Relaxed structures from a DFT study of CH3NHC adsorbed on Si-terminated CoSi2(111)

They can include metastable forms and reference structures, such as a clean host or a free molecule. Learned potentials proposed many of the starting structures, and made any amorphous part.

A slab (C2Co36H4NSi72), relaxed in rev-vdW-DF2 with the first 54 atoms held:
115
Lattice="11.3475 0 0 -5.6737 9.8272 0 0 0 27.5" pbc="T T F"
Si 0 2.184 6
Si 3.783 2.184 6
Si 7.565 2.184 6
Si -1.891 5.46 6
Si 1.891 5.46 6
Si 5.674 5.46 6
Si -3.782 8.735 6
Si 0 8.735 6
Si 3.783 8.735 6
Co 1.891 1.092 6.772
Co 5.674 1.092 6.772
Co 9.456 1.092 6.772
Co 0 4.368 6.772
Co 3.783 4.368 6.772
Co 7.565 4.368 6.772
Co -1.891 7.643 6.772
Co 1.891 7.643 6.772
Co 5.674 7.643 6.772
Si 0 0 7.544
Si 3.783 0 7.544
Si 7.565 0 7.544
Si -1.891 3.276 7.544
Si 1.891 3.276 7.544
Si 5.674 3.276 7.544
Si -3.783 6.552 7.544
Si 0 6.552 7.544
Si 3.783 6.552 7.544
Si 1.891 1.092 9.088
Si 5.674 1.092 9.088
Si 9.456 1.092 9.088
Si 0 4.368 9.088
Si 3.783 4.368 9.088
Si 7.565 4.368 9.088
Si -1.891 7.643 9.088
Si 1.891 7.643 9.088
Si 5.674 7.643 9.088
Co 0 0 9.861
Co 3.783 0 9.861
Co 7.565 0 9.861
Co -1.891 3.276 9.861
Co 1.891 3.276 9.861
Co 5.674 3.276 9.861
Co -3.783 6.552 9.861
Co 0 6.552 9.861
Co 3.783 6.552 9.861
Si 0 2.184 10.633
Si 3.783 2.184 10.633
Si 7.565 2.184 10.633
Si -1.891 5.46 10.633
Si 1.891 5.46 10.633
Si 5.674 5.46 10.633
Si -3.782 8.735 10.633
Si 0 8.735 10.633
Si 3.783 8.735 10.633
Si -1.861 3.264 12.179
Si 1.916 3.262 12.192
Si 5.705 3.263 12.188
Si -3.743 6.531 12.196
Si 0.027 6.53 12.193
Si 3.804 6.531 12.193
Si -5.644 9.826 12.196
Si -1.861 9.811 12.189
Si 1.924 9.809 12.188
Co 3.81 2.172 12.93
Co 7.596 2.169 12.933
Co 1.91 5.442 12.945
Co 5.699 5.447 12.934
Co -3.754 8.723 12.933
Co 0.028 8.72 12.932
Co 3.812 8.717 12.932
Co 0.023 2.188 12.96
Co -1.856 5.436 12.963
Si 1.91 1.082 13.708
Si 5.69 1.078 13.699
Si 9.477 1.079 13.703
Si 3.803 4.356 13.714
Si 7.585 4.352 13.704
Si -1.87 7.629 13.712
Si 1.913 7.631 13.714
Si 5.698 7.633 13.709
Si 0.025 4.36 13.769
Si 3.811 2.172 15.235
Si 7.542 2.152 15.226
Si 5.699 5.448 15.246
Si -3.757 8.728 15.25
Si 0.023 8.735 15.238
Si 3.805 8.731 15.244
Si 0.002 2.2 15.273
Si -1.86 5.425 15.275
Si 1.91 5.45 15.26
Co 1.901 1.089 16.009
Co 5.678 1.076 16.012
Co 9.461 1.093 16.003
Co 7.585 4.342 16.004
Co 3.803 4.37 16.023
Co -1.873 7.628 16.014
Co 1.922 7.633 16.023
Co 5.694 7.635 16.016
Co 0.062 4.388 16.209
Si 1.979 3.233 16.682
Si 5.682 3.267 16.681
Si -3.77 6.543 16.677
Si 0.021 6.63 16.684
Si 3.814 6.556 16.696
Si -5.664 9.821 16.668
Si -1.89 9.817 16.696
Si 1.9 9.819 16.679
Si 9.364 3.205 16.793
C -0.662 3.976 17.851
H 1.365 5.123 18.972
N -0.453 4.103 19.139
H -1.141 3.708 19.785
C 0.69 4.772 19.762
H 1.226 4.069 20.416
H 0.346 5.631 20.356

A slab (C2Co36H4NSi72), relaxed in rev-vdW-DF2 with the first 54 atoms held:
115
Lattice="11.3475 0 0 -5.6737 9.8272 0 0 0 27.5" pbc="T T F"
Si 0 2.184 6
Si 3.783 2.184 6
Si 7.565 2.184 6
Si -1.891 5.46 6
Si 1.891 5.46 6
Si 5.674 5.46 6
Si -3.782 8.735 6
Si 0 8.735 6
Si 3.783 8.735 6
Co 1.891 1.092 6.772
Co 5.674 1.092 6.772
Co 9.456 1.092 6.772
Co 0 4.368 6.772
Co 3.783 4.368 6.772
Co 7.565 4.368 6.772
Co -1.891 7.643 6.772
Co 1.891 7.643 6.772
Co 5.674 7.643 6.772
Si 0 0 7.544
Si 3.783 0 7.544
Si 7.565 0 7.544
Si -1.891 3.276 7.544
Si 1.891 3.276 7.544
Si 5.674 3.276 7.544
Si -3.783 6.552 7.544
Si 0 6.552 7.544
Si 3.783 6.552 7.544
Si 1.891 1.092 9.088
Si 5.674 1.092 9.088
Si 9.456 1.092 9.088
Si 0 4.368 9.088
Si 3.783 4.368 9.088
Si 7.565 4.368 9.088
Si -1.891 7.643 9.088
Si 1.891 7.643 9.088
Si 5.674 7.643 9.088
Co 0 0 9.861
Co 3.783 0 9.861
Co 7.565 0 9.861
Co -1.891 3.276 9.861
Co 1.891 3.276 9.861
Co 5.674 3.276 9.861
Co -3.783 6.552 9.861
Co 0 6.552 9.861
Co 3.783 6.552 9.861
Si 0 2.184 10.633
Si 3.783 2.184 10.633
Si 7.565 2.184 10.633
Si -1.891 5.46 10.633
Si 1.891 5.46 10.633
Si 5.674 5.46 10.633
Si -3.782 8.735 10.633
Si 0 8.735 10.633
Si 3.783 8.735 10.633
Si -1.857 3.261 12.191
Si 1.916 3.261 12.178
Si 5.702 3.263 12.188
Si -3.748 6.531 12.193
Si 0.03 6.529 12.191
Si 3.8 6.528 12.196
Si -5.645 9.823 12.196
Si -1.867 9.809 12.188
Si 1.921 9.81 12.188
Co 3.806 2.17 12.93
Co 7.592 2.169 12.931
Co -1.86 5.441 12.946
Co 5.703 5.447 12.934
Co -3.757 8.716 12.934
Co 0.026 8.719 12.931
Co 3.807 8.72 12.936
Co 0.029 2.183 12.96
Co 1.906 5.434 12.961
Si 1.916 1.081 13.703
Si 5.7 1.076 13.699
Si 9.48 1.081 13.713
Si 3.804 4.351 13.703
Si 7.587 4.354 13.715
Si -1.869 7.63 13.715
Si 1.913 7.628 13.713
Si 5.693 7.632 13.711
Si 0.017 4.357 13.767
Si 3.843 2.148 15.222
Si 7.578 2.17 15.237
Si 5.689 5.447 15.245
Si -3.765 8.727 15.245
Si 0.018 8.729 15.237
Si 0.033 2.196 15.273
Si -1.868 5.446 15.261
Si 1.896 5.423 15.273
Si 3.798 8.726 15.254
Co 1.921 1.089 16.002
Co 5.705 1.073 16.011
Co 9.481 1.087 16.016
Co 3.799 4.342 16.002
Co 7.58 4.368 16.023
Co -1.884 7.629 16.023
Co 1.907 7.623 16.016
Co 5.691 7.633 16.02
Co -0.023 4.38 16.204
Si 9.397 3.234 16.695
Si 5.691 3.265 16.679
Si 3.798 6.539 16.674
Si 0.006 6.622 16.696
Si 7.561 6.553 16.7
Si -5.656 9.819 16.674
Si -1.874 9.816 16.679
Si 1.915 9.812 16.695
Si 2.018 3.202 16.781
C 0.7 3.959 17.842
N 0.464 4.089 19.122
H -0.391 4.579 19.409
H 2.186 3.102 19.76
C 1.311 3.591 20.204
H 0.756 2.864 20.815
H 1.64 4.424 20.842
